Relaxed structures: GeSe on WSi2N4

In the stack, the two sheets are strained by up to about 3% to share a cell.

The stack (Ge10N48Se10Si24W12), relaxed in r2SCAN+rVV10:
104
Lattice="5.867 0 0 0.0887 14.8195 0 0 0 26.8688" pbc="T T F"
N 1.475 0.84 7.001
N 4.409 0.84 7.001
N 0.024 3.309 7.001
N 2.957 3.309 7.001
N 1.505 5.778 7
N 4.438 5.778 7
N 0.053 8.249 6.999
N 2.987 8.249 6.999
N 1.534 10.719 7
N 4.468 10.719 7
N 0.083 13.189 7
N 3.016 13.189 7
Si 0.011 1.648 7.494
Si 2.944 1.648 7.494
Si 1.492 4.118 7.493
Si 4.426 4.118 7.493
Si 0.04 6.588 7.493
Si 2.974 6.588 7.493
Si 1.521 9.058 7.493
Si 4.455 9.058 7.493
Si 0.069 11.528 7.493
Si 3.003 11.528 7.493
Si 1.551 13.998 7.493
Si 4.485 13.998 7.493
N 2.942 1.637 9.229
N 5.875 1.637 9.229
N 1.49 4.107 9.228
N 4.423 4.107 9.228
N 2.971 6.578 9.228
N 5.905 6.578 9.228
N 1.519 9.047 9.228
N 4.453 9.047 9.229
N 3.001 11.518 9.228
N 5.934 11.518 9.229
N 1.549 13.987 9.229
N 4.482 13.987 9.229
W 1.479 2.454 10.485
W 4.413 2.454 10.485
W 2.96 4.925 10.484
W 5.894 4.924 10.484
W 1.508 7.395 10.485
W 4.441 7.395 10.486
W 2.99 9.864 10.487
W 5.923 9.865 10.487
W 1.538 12.335 10.486
W 4.472 12.335 10.487
W 3.019 14.804 10.486
W 5.953 14.804 10.486
N 2.941 1.637 11.741
N 5.876 1.637 11.743
N 1.491 4.107 11.741
N 4.423 4.108 11.739
N 2.971 6.578 11.744
N 5.904 6.577 11.74
N 1.519 9.046 11.744
N 4.452 9.047 11.747
N 3.001 11.518 11.744
N 5.934 11.518 11.744
N 1.548 13.988 11.743
N 4.482 13.988 11.745
Si 0.011 1.649 13.477
Si 2.945 1.647 13.473
Si 1.492 4.118 13.474
Si 4.428 4.117 13.469
Si 2.971 6.587 13.479
Si 5.905 6.588 13.472
Si 1.521 9.057 13.479
Si 4.456 9.056 13.484
Si 0.072 11.528 13.479
Si 3.003 11.529 13.478
Si 1.551 13.998 13.477
Si 4.483 14 13.48
N 1.477 0.841 13.969
N 4.409 0.842 13.967
N 0.024 3.311 13.958
N 2.96 3.309 13.961
N 1.501 5.778 13.961
N 4.437 5.776 13.961
N 0.053 8.245 13.971
N 2.984 8.247 13.974
N 1.536 10.718 13.967
N 4.469 10.72 13.97
N 0.081 13.191 13.97
N 3.014 13.19 13.968
Ge 2.863 2.94 17.295
Ge 5.237 5.908 17.292
Ge 1.736 8.863 17.282
Ge 4.097 11.827 17.284
Ge 0.594 14.793 17.285
Se 3.043 0.361 17.4
Se 5.406 3.328 17.405
Se 1.919 6.292 17.409
Se 4.273 9.256 17.401
Se 0.772 12.219 17.403
Se 0.107 0.366 19.746
Se 1.334 9.259 19.743
Se 3.699 12.222 19.746
Se 2.47 3.331 19.758
Se 4.841 6.295 19.752
Ge 5.804 2.938 19.867
Ge 2.305 5.901 19.867
Ge 4.669 8.863 19.864
Ge 1.166 11.827 19.863
Ge 3.53 14.792 19.863
